Relaxed structures from a DFT study of atomic N adsorbed on Rh(111) precovered with 2.0 CN per nm²

They can include metastable forms and reference structures, such as a clean host or a free molecule. Learned potentials proposed many of the starting structures, and made any amorphous part.

A slab (C2N3Rh64), relaxed in rev-vdW-DF2 with the first 32 atoms held:
69
Lattice="10.7803 0 0 -5.3901 9.336 0 0 0 22.5" pbc="T T F"
Rh 0 1.556 6
Rh 2.695 1.556 6
Rh 5.39 1.556 6
Rh 8.085 1.556 6
Rh -1.347 3.89 6
Rh 1.347 3.89 6
Rh 4.043 3.89 6
Rh 6.738 3.89 6
Rh -2.695 6.224 6
Rh 0 6.224 6
Rh 2.695 6.224 6
Rh 5.39 6.224 6
Rh -4.043 8.558 6
Rh -1.348 8.558 6
Rh 1.348 8.558 6
Rh 4.043 8.558 6
Rh 1.347 0.778 8.2
Rh 4.043 0.778 8.2
Rh 6.738 0.778 8.2
Rh 9.433 0.778 8.2
Rh 0 3.112 8.2
Rh 2.695 3.112 8.2
Rh 5.39 3.112 8.2
Rh 8.085 3.112 8.2
Rh -1.347 5.446 8.2
Rh 1.347 5.446 8.2
Rh 4.043 5.446 8.2
Rh 6.738 5.446 8.2
Rh -2.695 7.78 8.2
Rh 0 7.78 8.2
Rh 2.695 7.78 8.2
Rh 5.39 7.78 8.2
Rh 8.077 0.003 10.336
Rh -0.001 0.002 10.386
Rh 2.689 0.008 10.356
Rh -1.343 2.333 10.39
Rh 1.351 2.339 10.372
Rh 4.034 2.332 10.36
Rh 6.728 2.322 10.363
Rh -2.698 4.673 10.367
Rh -0.005 4.67 10.356
Rh 2.685 4.665 10.359
Rh 5.379 4.669 10.364
Rh -4.041 7.005 10.365
Rh -1.349 7.004 10.37
Rh 1.336 7.003 10.394
Rh 4.023 7.007 10.363
Rh -0.009 9.327 10.393
Rh 0.009 1.572 12.513
Rh 5.362 1.602 12.515
Rh 4.049 3.899 12.531
Rh 6.712 3.892 12.532
Rh -2.744 6.208 12.522
Rh 2.718 6.189 12.515
Rh 5.375 6.215 12.53
Rh 2.697 1.606 12.604
Rh 8.07 1.617 12.602
Rh -1.401 3.886 12.585
Rh 1.391 3.879 12.611
Rh -0.007 6.251 12.582
Rh -4.073 8.532 12.584
Rh -1.339 8.55 12.588
Rh 1.295 8.534 12.611
Rh 4.088 8.525 12.605
N 8.083 0.003 13.598
C 2.696 0.269 14.001
C 0.206 4.54 13.982
N -0.779 5.08 14.483
N -2.742 8.489 14.507

A slab (C2N3Rh64), relaxed in rev-vdW-DF2 with the first 32 atoms held:
69
Lattice="10.7803 0 0 -5.3901 9.336 0 0 0 22.5" pbc="T T F"
Rh 0 1.556 6
Rh 2.695 1.556 6
Rh 5.39 1.556 6
Rh 8.085 1.556 6
Rh -1.347 3.89 6
Rh 1.347 3.89 6
Rh 4.043 3.89 6
Rh 6.738 3.89 6
Rh -2.695 6.224 6
Rh 0 6.224 6
Rh 2.695 6.224 6
Rh 5.39 6.224 6
Rh -4.043 8.558 6
Rh -1.348 8.558 6
Rh 1.348 8.558 6
Rh 4.043 8.558 6
Rh 1.347 0.778 8.2
Rh 4.043 0.778 8.2
Rh 6.738 0.778 8.2
Rh 9.433 0.778 8.2
Rh 0 3.112 8.2
Rh 2.695 3.112 8.2
Rh 5.39 3.112 8.2
Rh 8.085 3.112 8.2
Rh -1.347 5.446 8.2
Rh 1.347 5.446 8.2
Rh 4.043 5.446 8.2
Rh 6.738 5.446 8.2
Rh -2.695 7.78 8.2
Rh 0 7.78 8.2
Rh 2.695 7.78 8.2
Rh 5.39 7.78 8.2
Rh -0.005 4.675 10.336
Rh 2.695 0.006 10.354
Rh 8.069 0.003 10.356
Rh -1.344 2.344 10.367
Rh 1.356 2.337 10.39
Rh 4.04 2.336 10.362
Rh 6.732 2.335 10.373
Rh -2.691 4.673 10.362
Rh 2.68 4.675 10.384
Rh 5.377 4.669 10.363
Rh -1.346 7.012 10.4
Rh 1.341 6.995 10.382
Rh 4.027 7.005 10.354
Rh 6.729 7.005 10.354
Rh 0.008 9.334 10.39
Rh 5.369 9.328 10.374
Rh -0.015 1.522 12.517
Rh 8.08 1.607 12.533
Rh 4.04 3.913 12.542
Rh 6.73 3.907 12.53
Rh 5.41 6.211 12.525
Rh -2.764 6.253 12.517
Rh -4.087 8.547 12.521
Rh 2.625 1.554 12.587
Rh 5.44 1.619 12.589
Rh -1.407 3.877 12.602
Rh 1.386 3.858 12.608
Rh 2.742 6.177 12.584
Rh -0.029 6.285 12.613
Rh -1.404 8.526 12.585
Rh 1.331 8.604 12.586
Rh 4.054 8.618 12.564
N -0.015 4.674 13.597
C 4.261 0.945 13.968
C 2.72 7.519 13.977
N 3.331 0.365 14.513
N 2.66 8.614 14.518

A slab (C2N3Rh64), relaxed in rev-vdW-DF2 with the first 32 atoms held:
69
Lattice="10.7803 0 0 -5.3901 9.336 0 0 0 22.5" pbc="T T F"
Rh 0 1.556 6
Rh 2.695 1.556 6
Rh 5.39 1.556 6
Rh 8.085 1.556 6
Rh -1.347 3.89 6
Rh 1.347 3.89 6
Rh 4.043 3.89 6
Rh 6.738 3.89 6
Rh -2.695 6.224 6
Rh 0 6.224 6
Rh 2.695 6.224 6
Rh 5.39 6.224 6
Rh -4.043 8.558 6
Rh -1.348 8.558 6
Rh 1.348 8.558 6
Rh 4.043 8.558 6
Rh 1.347 0.778 8.2
Rh 4.043 0.778 8.2
Rh 6.738 0.778 8.2
Rh 9.433 0.778 8.2
Rh 0 3.112 8.2
Rh 2.695 3.112 8.2
Rh 5.39 3.112 8.2
Rh 8.085 3.112 8.2
Rh -1.347 5.446 8.2
Rh 1.347 5.446 8.2
Rh 4.043 5.446 8.2
Rh 6.738 5.446 8.2
Rh -2.695 7.78 8.2
Rh 0 7.78 8.2
Rh 2.695 7.78 8.2
Rh 5.39 7.78 8.2
Rh 8.08 0.004 10.338
Rh 0.002 0.001 10.387
Rh 2.693 0.005 10.355
Rh -1.339 2.322 10.381
Rh 4.036 2.332 10.36
Rh 6.731 2.321 10.364
Rh 1.353 2.35 10.382
Rh -2.694 4.67 10.371
Rh -0.008 4.669 10.356
Rh 2.689 4.669 10.354
Rh 5.387 4.669 10.364
Rh -4.035 7.004 10.362
Rh -1.33 7 10.385
Rh 1.353 7.006 10.377
Rh 4.029 7.008 10.364
Rh -0.004 9.328 10.391
Rh 0.013 1.571 12.512
Rh 5.359 1.602 12.514
Rh 4.056 3.897 12.527
Rh 6.718 3.893 12.536
Rh -2.734 6.207 12.52
Rh 2.73 6.19 12.515
Rh 5.381 6.216 12.531
Rh 2.693 1.618 12.603
Rh 8.065 1.605 12.605
Rh -1.415 3.873 12.607
Rh 1.375 3.894 12.585
Rh 0.007 6.243 12.581
Rh -4.065 8.534 12.584
Rh -1.333 8.537 12.595
Rh 1.299 8.537 12.609
Rh 4.094 8.523 12.607
N 2.697 9.327 13.602
C 2.705 0.278 13.992
C -0.236 4.527 13.988
N 0.739 5.078 14.494
N -2.711 8.499 14.506

A slab (C2N3Rh64), relaxed in rev-vdW-DF2 with the first 32 atoms held:
69
Lattice="10.7803 0 0 -5.3901 9.336 0 0 0 22.5" pbc="T T F"
Rh 0 1.556 6
Rh 2.695 1.556 6
Rh 5.39 1.556 6
Rh 8.085 1.556 6
Rh -1.347 3.89 6
Rh 1.347 3.89 6
Rh 4.043 3.89 6
Rh 6.738 3.89 6
Rh -2.695 6.224 6
Rh 0 6.224 6
Rh 2.695 6.224 6
Rh 5.39 6.224 6
Rh -4.043 8.558 6
Rh -1.348 8.558 6
Rh 1.348 8.558 6
Rh 4.043 8.558 6
Rh 1.347 0.778 8.2
Rh 4.043 0.778 8.2
Rh 6.738 0.778 8.2
Rh 9.433 0.778 8.2
Rh 0 3.112 8.2
Rh 2.695 3.112 8.2
Rh 5.39 3.112 8.2
Rh 8.085 3.112 8.2
Rh -1.347 5.446 8.2
Rh 1.347 5.446 8.2
Rh 4.043 5.446 8.2
Rh 6.738 5.446 8.2
Rh -2.695 7.78 8.2
Rh 0 7.78 8.2
Rh 2.695 7.78 8.2
Rh 5.39 7.78 8.2
Rh 8.084 0.009 10.334
Rh 2.691 4.669 10.349
Rh -4.046 7.01 10.35
Rh 2.69 0.012 10.374
Rh 5.398 0.016 10.364
Rh 10.771 0.013 10.367
Rh 1.348 2.34 10.358
Rh 4.038 2.34 10.355
Rh 6.732 2.339 10.391
Rh 9.43 2.332 10.374
Rh 0.002 4.667 10.39
Rh 5.38 4.664 10.393
Rh 8.078 4.672 10.363
Rh -1.363 7 10.385
Rh 1.359 7.016 10.367
Rh 4.048 7.003 10.394
Rh 0.013 1.593 12.522
Rh 5.359 1.582 12.522
Rh -1.331 3.898 12.54
Rh 2.681 6.234 12.523
Rh -0.016 6.261 12.53
Rh -4.051 8.603 12.533
Rh -1.342 8.571 12.531
Rh 2.698 1.491 12.592
Rh 8.087 1.623 12.608
Rh 6.732 3.839 12.595
Rh 1.299 3.973 12.582
Rh 4.029 3.952 12.569
Rh -2.673 6.292 12.575
Rh 5.369 6.295 12.579
Rh 1.287 8.55 12.608
Rh 4.083 8.559 12.606
N 8.073 0.015 13.608
C 2.654 2.85 13.964
C 6.74 5.191 13.98
N 2.643 3.954 14.493
N 6.744 6.288 14.518

A slab (C2N3Rh64), relaxed in rev-vdW-DF2 with the first 32 atoms held:
69
Lattice="10.7803 0 0 -5.3901 9.336 0 0 0 22.5" pbc="T T F"
Rh 0 1.556 6
Rh 2.695 1.556 6
Rh 5.39 1.556 6
Rh 8.085 1.556 6
Rh -1.347 3.89 6
Rh 1.347 3.89 6
Rh 4.043 3.89 6
Rh 6.738 3.89 6
Rh -2.695 6.224 6
Rh 0 6.224 6
Rh 2.695 6.224 6
Rh 5.39 6.224 6
Rh -4.043 8.558 6
Rh -1.348 8.558 6
Rh 1.348 8.558 6
Rh 4.043 8.558 6
Rh 1.347 0.778 8.2
Rh 4.043 0.778 8.2
Rh 6.738 0.778 8.2
Rh 9.433 0.778 8.2
Rh 0 3.112 8.2
Rh 2.695 3.112 8.2
Rh 5.39 3.112 8.2
Rh 8.085 3.112 8.2
Rh -1.347 5.446 8.2
Rh 1.347 5.446 8.2
Rh 4.043 5.446 8.2
Rh 6.738 5.446 8.2
Rh -2.695 7.78 8.2
Rh 0 7.78 8.2
Rh 2.695 7.78 8.2
Rh 5.39 7.78 8.2
Rh 2.689 0.012 10.336
Rh 8.08 0.005 10.355
Rh 1.335 2.336 10.385
Rh 4.051 2.322 10.377
Rh 6.736 2.334 10.357
Rh 9.424 2.331 10.358
Rh -0.004 4.668 10.367
Rh 2.692 4.669 10.352
Rh 5.38 4.668 10.367
Rh 8.077 4.67 10.351
Rh -4.045 7.007 10.368
Rh -1.349 7.007 10.366
Rh 1.342 7.005 10.37
Rh 4.022 7 10.391
Rh 0 9.33 10.392
Rh 5.383 9.331 10.389
Rh -0.045 1.6 12.512
Rh 5.416 1.589 12.524
Rh -1.371 3.902 12.525
Rh 6.734 3.906 12.53
Rh -2.699 6.178 12.518
Rh -0.046 6.231 12.537
Rh 5.421 6.227 12.529
Rh 2.688 1.59 12.6
Rh 8.072 1.627 12.597
Rh 1.293 3.881 12.581
Rh 4.092 3.863 12.611
Rh 2.691 6.216 12.561
Rh -4.096 8.526 12.606
Rh -1.3 8.527 12.609
Rh 1.327 8.544 12.587
Rh 4.057 8.535 12.595
N -2.702 9.32 13.602
C 8.095 0.305 14
C 2.906 4.521 13.99
N 1.896 4.989 14.505
N 2.731 8.541 14.537
